Relaxed structures from a DFT study of gaseous Ni(EtCp)(OH); name: (ethylcyclopentadienyl)(hydroxo)nickel

They can include metastable forms and fragments. An ion may have rearranged or come apart. Learned potentials proposed many of the starting structures.

The neutral form of Ni(EtCp)(OH) (7 C, 10 H, 1 Ni and 1 O atoms, triplet), relaxed in ωB97X-D3(BJ):
19
pbc="F F F"
Ni -1.065 0.758 0.91
C -0.239 -1.22 0.752
C 0.645 -0.313 0.091
C 1.014 -0.319 -1.369
C -0.184 -0.483 -2.307
C 1.098 0.62 1.07
C 0.504 0.291 2.323
C -0.322 -0.85 2.126
H -0.769 -2.05 0.284
H 1.543 0.62 -1.599
H 1.741 -1.13 -1.549
H -0.919 0.323 -2.146
H 0.132 -0.46 -3.361
H -0.7 -1.441 -2.135
H 1.769 1.459 0.878
H 0.643 0.83 3.261
H -0.923 -1.346 2.888
O -2.119 2.004 0.239
H -1.848 2.707 -0.355

The cation of Ni(EtCp)(OH) (7 C, 10 H, 1 Ni and 1 O atoms, charge +1, doublet), relaxed in ωB97X-D3(BJ):
19
pbc="F F F"
Ni -0.061 1.571 0.479
C 0.239 -0.132 1.731
C 0.229 -0.472 0.305
C -0.727 -1.399 -0.355
C -0.954 -1.148 -1.845
C 1.365 0.199 -0.309
C 1.989 0.961 0.678
C 1.29 0.749 1.95
H -0.489 -0.482 2.463
H -0.3 -2.41 -0.198
H -1.673 -1.395 0.21
H -0.029 -1.271 -2.428
H -1.687 -1.867 -2.238
H -1.344 -0.134 -2.022
H 1.635 0.152 -1.364
H 2.843 1.626 0.535
H 1.545 1.233 2.894
O -1.502 2.255 -0.09
H -2.368 1.965 -0.396

The anion of Ni(EtCp)(OH) (7 C, 10 H, 1 Ni and 1 O atoms, charge -1, doublet), relaxed in ωB97X-D3(BJ):
19
pbc="F F F"
Ni -1.519 0.606 1.088
C -0.201 -1.257 0.839
C 0.753 -0.5 0.097
C 1.082 -0.696 -1.361
C 0.104 0.023 -2.301
C 1.197 0.556 0.916
C 0.527 0.475 2.172
C -0.31 -0.686 2.149
H -0.687 -2.174 0.496
H 2.108 -0.334 -1.559
H 1.086 -1.775 -1.601
H 0.112 1.108 -2.105
H 0.356 -0.142 -3.365
H -0.926 -0.324 -2.125
H 1.886 1.349 0.611
H 0.699 1.122 3.035
H -0.841 -1.118 3.002
O -2.88 1.645 0.391
H -2.547 2.121 -0.378
